Relaxed surfaces of Mg2NCl (R-3m)

Miller indices refer to the conventional cell with roughly a = 3.3 Å, c = 18.0 Å. A slab's termination, or an adsorbate's site, needn't be the most stable one. Unless it was free, the lattice is the bulk crystal's, which may come from another functional.

A (10-14) slab (7 Cl, 14 Mg and 7 N atoms), relaxed in r2SCAN:
28
Lattice="3.2893 0 0 0 7.055 0 0 0 29.2473" pbc="T T F"
Cl 1.645 1.938 7.028
Mg 0 4.208 7.312
N 1.645 5.46 7.533
Mg 0 6.847 7.651
Mg 1.645 5.74 9.594
N 0 0.027 9.825
Cl 0 3.405 9.778
Mg 1.645 1.376 10.069
Mg 0 0.198 11.956
N 1.645 1.536 12.231
Cl 1.645 5.042 12.179
Mg 0 2.888 12.485
Mg 1.645 1.712 14.359
N 0 3.067 14.624
Cl 0 6.595 14.624
Mg 1.645 4.423 14.888
Mg 0 3.246 16.763
N 1.645 4.599 17.016
Cl 1.645 1.093 17.068
Mg 0 5.936 17.291
Mg 1.645 4.758 19.178
N 0 6.107 19.422
Cl 0 2.73 19.469
Mg 1.645 0.395 19.654
Mg 0 6.343 21.596
N 1.645 0.675 21.714
Mg 0 1.926 21.935
Cl 1.645 4.197 22.219

A (10-14) slab (10 Cl, 20 Mg and 10 N atoms), relaxed in r2SCAN with the first 10 atoms held:
40
Lattice="3.2893 0 0 0 7.055 0 0 0 36.449" pbc="T T F"
Mg 1.645 4.421 14.886
Mg 0 3.247 16.762
Cl 1.645 1.073 17.024
N 1.645 4.601 17.024
Mg 0 5.955 17.286
Mg 1.645 4.781 19.163
Cl 0 2.607 19.425
N 0 6.134 19.425
Mg 1.645 0.433 19.687
Mg 0 6.314 21.563
Cl 1.645 1.937 7.027
Mg 0 4.207 7.311
N 1.645 5.456 7.534
Mg 0 6.846 7.653
Mg 1.645 5.735 9.594
N 0 0.023 9.826
Cl 0 3.396 9.777
Mg 1.645 1.372 10.071
Mg 0 0.191 11.957
N 1.645 1.53 12.236
Cl 1.645 5.032 12.173
Mg 0 2.882 12.486
Mg 1.645 1.708 14.365
N 0 3.068 14.627
Cl 0 6.572 14.609
N 1.645 0.612 21.822
Cl 1.645 4.164 21.84
Mg 0 1.972 22.084
Mg 1.645 0.798 23.963
N 0 2.151 24.213
Cl 0 5.704 24.276
Mg 1.645 3.489 24.492
Mg 0 2.308 26.378
N 1.645 3.657 26.623
Cl 1.645 0.285 26.672
Mg 0 5 26.855
Mg 1.645 3.889 28.797
N 0 5.279 28.915
Mg 1.645 6.528 29.138
Cl 0 1.744 29.422
